Relaxed point defects in PdAg2 (C2/m)

Each is one defect in a periodic cell, named by the atoms that it adds and removes. Nearby atoms may have rearranged, and its site needn't be the most stable one. Unless it was free, the lattice is the bulk crystal's, which may come from another functional.

Se in place of one Ag atom (Ag39Pd20Se), relaxed in r2SCAN:
60
Lattice="4.9119 -7.1109 5.5506 2.6041 0 -11.12 -5.2082 14.2218 22.2401" pbc="T T T"
Pd 5.547 -4.287 -6.024
Pd 3.24 0.002 -5.064
Ag 1.001 4.273 -4.199
Ag 4.9 -4.265 -3.282
Ag 2.619 0.002 -2.302
Ag 6.481 -5.67 -1.381
Pd 4.223 -4.258 -0.466
Pd 4.235 -1.418 -0.479
Pd 1.988 0.002 0.419
Pd 1.987 2.84 0.447
Ag 5.89 -5.679 1.364
Ag -0.286 1.414 1.367
Ag -0.296 4.26 1.364
Ag -0.296 7.113 1.365
Ag 3.585 -4.262 2.286
Ag 3.607 -1.424 2.258
Ag 3.607 1.428 2.258
Ag 1.312 2.868 3.255
Se 1.495 0.003 3.705
Ag 5.212 -5.688 4.177
Ag 5.23 -2.853 4.17
Pd 2.965 -1.472 5.106
Pd 2.966 1.477 5.106
Pd 0.675 2.869 6.012
Pd 0.686 5.696 6.002
Ag -1.597 7.113 6.917
Ag -1.603 9.953 6.921
Ag 2.294 -1.422 7.842
Ag 2.294 1.427 7.842
Ag 2.295 4.269 7.838
Ag 0.021 2.84 8.812
Ag 0.025 5.688 8.812
Ag 0.025 8.538 8.812
Ag 3.911 -2.836 9.733
Ag 3.917 0.002 9.733
Ag -2.278 7.113 9.744
Pd 1.631 1.423 10.641
Pd 1.619 4.262 10.654
Pd -0.623 5.683 11.567
Pd -0.623 8.543 11.567
Ag -2.9 9.967 12.485
Ag -2.89 12.812 12.487
Ag 0.981 4.266 13.406
Ag 0.975 7.113 13.404
Ag -1.286 5.692 14.379
Ag -1.285 8.534 14.379
Ag -1.292 11.359 14.375
Ag 2.626 2.858 15.29
Ag 2.608 5.693 15.297
Pd 0.338 4.292 16.216
Pd 0.33 7.113 16.213
Pd -1.919 8.531 17.122
Pd -1.93 11.357 17.132
Ag -0.31 7.113 18.958
Ag -2.583 11.386 19.932
Ag 1.307 2.84 20.854
Ag 1.273 5.675 20.859
Pd -0.991 7.113 21.778
Pd -3.221 11.386 22.687
Ag 0.682 5.684 23.604

One Pd vacancy (Ag40Pd19), relaxed in r2SCAN:
59
Lattice="4.9119 -7.1109 5.5506 2.6041 0 -11.12 -5.2082 14.2218 22.2401" pbc="T T T"
Pd 5.545 -4.273 -6.015
Pd 3.288 0.002 -5.092
Ag 1.012 1.424 -4.178
Ag 1 4.275 -4.191
Ag 4.903 -4.266 -3.272
Ag 2.617 0.002 -2.232
Ag 6.527 -5.685 -1.376
Ag 0.322 1.421 -1.35
Pd 4.239 -4.269 -0.461
Pd 4.22 -1.42 -0.456
Pd 1.984 2.863 0.445
Ag -0.259 1.414 1.365
Ag -0.299 4.271 1.369
Ag -0.303 7.113 1.365
Ag 3.553 -1.402 2.246
Ag 3.553 1.407 2.246
Ag 3.595 -4.262 2.288
Ag 1.321 0.002 3.267
Ag 1.326 2.849 3.262
Ag 5.208 -2.836 4.174
Pd 2.926 -1.421 5.091
Pd 2.926 1.426 5.091
Pd 0.687 2.854 6.015
Pd 0.689 5.698 6.017
Ag -1.617 7.113 6.926
Ag -1.604 9.952 6.929
Ag 2.299 4.271 7.848
Ag 2.284 -1.419 7.852
Ag 2.284 1.424 7.852
Ag 0.022 2.848 8.829
Ag 0.027 5.696 8.822
Ag 0.027 8.531 8.822
Ag 3.913 -2.837 9.746
Ag 3.907 0.002 9.744
Ag -2.281 12.806 9.771
Pd 1.616 1.425 10.664
Pd 1.635 4.273 10.659
Pd -0.617 5.698 11.57
Pd -0.617 8.528 11.57
Ag -2.903 9.955 12.489
Ag -2.863 12.813 12.485
Ag 0.991 4.266 13.408
Ag 0.999 7.113 13.416
Ag -1.278 5.694 14.389
Ag -1.278 8.532 14.389
Ag -1.278 11.377 14.382
Ag 2.596 0.002 15.283
Ag 2.604 2.841 15.294
Pd 0.336 4.278 16.225
Pd 0.351 7.113 16.225
Pd -1.915 8.529 17.137
Pd -1.917 11.373 17.135
Ag -4.196 12.803 18.062
Ag -0.29 7.113 18.967
Ag -2.582 11.379 19.949
Ag 1.308 2.842 20.866
Ag 1.319 5.69 20.864
Pd -0.964 7.113 21.782
Pd -3.224 11.363 22.685

One Ag vacancy (Ag39Pd20), relaxed in r2SCAN:
59
Lattice="4.9119 -7.1109 5.5506 2.6041 0 -11.12 -5.2082 14.2218 22.2401" pbc="T T T"
Ag 1.652 1.401 -6.938
Pd 5.532 -4.258 -6.019
Pd 3.308 0.002 -5.129
Ag 1.009 1.427 -4.199
Ag 0.991 4.277 -4.186
Ag 4.913 -4.276 -3.269
Ag 2.629 0.002 -2.314
Pd 4.241 -4.269 -0.466
Pd 4.23 -1.423 -0.458
Pd 1.989 0.002 0.424
Pd 1.988 2.846 0.452
Ag -0.256 1.402 1.393
Ag -0.294 4.261 1.369
Ag -0.295 7.113 1.371
Ag 3.586 -4.25 2.288
Ag 3.528 -1.386 2.309
Ag 3.528 1.39 2.309
Ag 1.323 2.797 3.273
Ag 5.211 -5.68 4.182
Ag 5.203 -2.83 4.18
Pd 2.913 -1.398 5.092
Pd 2.913 1.403 5.092
Pd 0.689 2.845 6.017
Pd 0.683 5.695 6.021
Ag -1.624 7.113 6.94
Ag -1.613 9.949 6.934
Ag 2.298 -1.424 7.851
Ag 2.298 1.429 7.851
Ag 2.309 4.28 7.851
Ag 0.021 2.855 8.823
Ag 0.023 5.695 8.822
Ag 0.023 8.531 8.822
Ag 3.922 -2.853 9.747
Ag 3.914 0.002 9.75
Pd 1.626 1.427 10.662
Pd 1.637 4.274 10.654
Pd -0.612 5.693 11.57
Pd -0.612 8.533 11.57
Ag -2.898 9.965 12.489
Ag -2.86 12.825 12.513
Ag 0.982 4.255 13.408
Ag 0.992 7.113 13.406
Ag -1.278 5.685 14.388
Ag -1.278 8.542 14.388
Ag -1.282 11.43 14.393
Ag 2.6 0.002 15.301
Ag 2.598 2.834 15.3
Ag 2.607 5.685 15.302
Ag -3.556 12.826 15.302
Pd 0.323 4.263 16.221
Pd 0.335 7.113 16.231
Pd -1.921 8.532 17.141
Pd -1.915 11.382 17.137
Ag -4.199 12.799 18.041
Ag -0.291 7.113 18.971
Ag -2.583 11.372 19.943
Ag 1.318 2.858 20.867
Pd -0.958 7.113 21.77
Pd -3.22 11.38 22.692
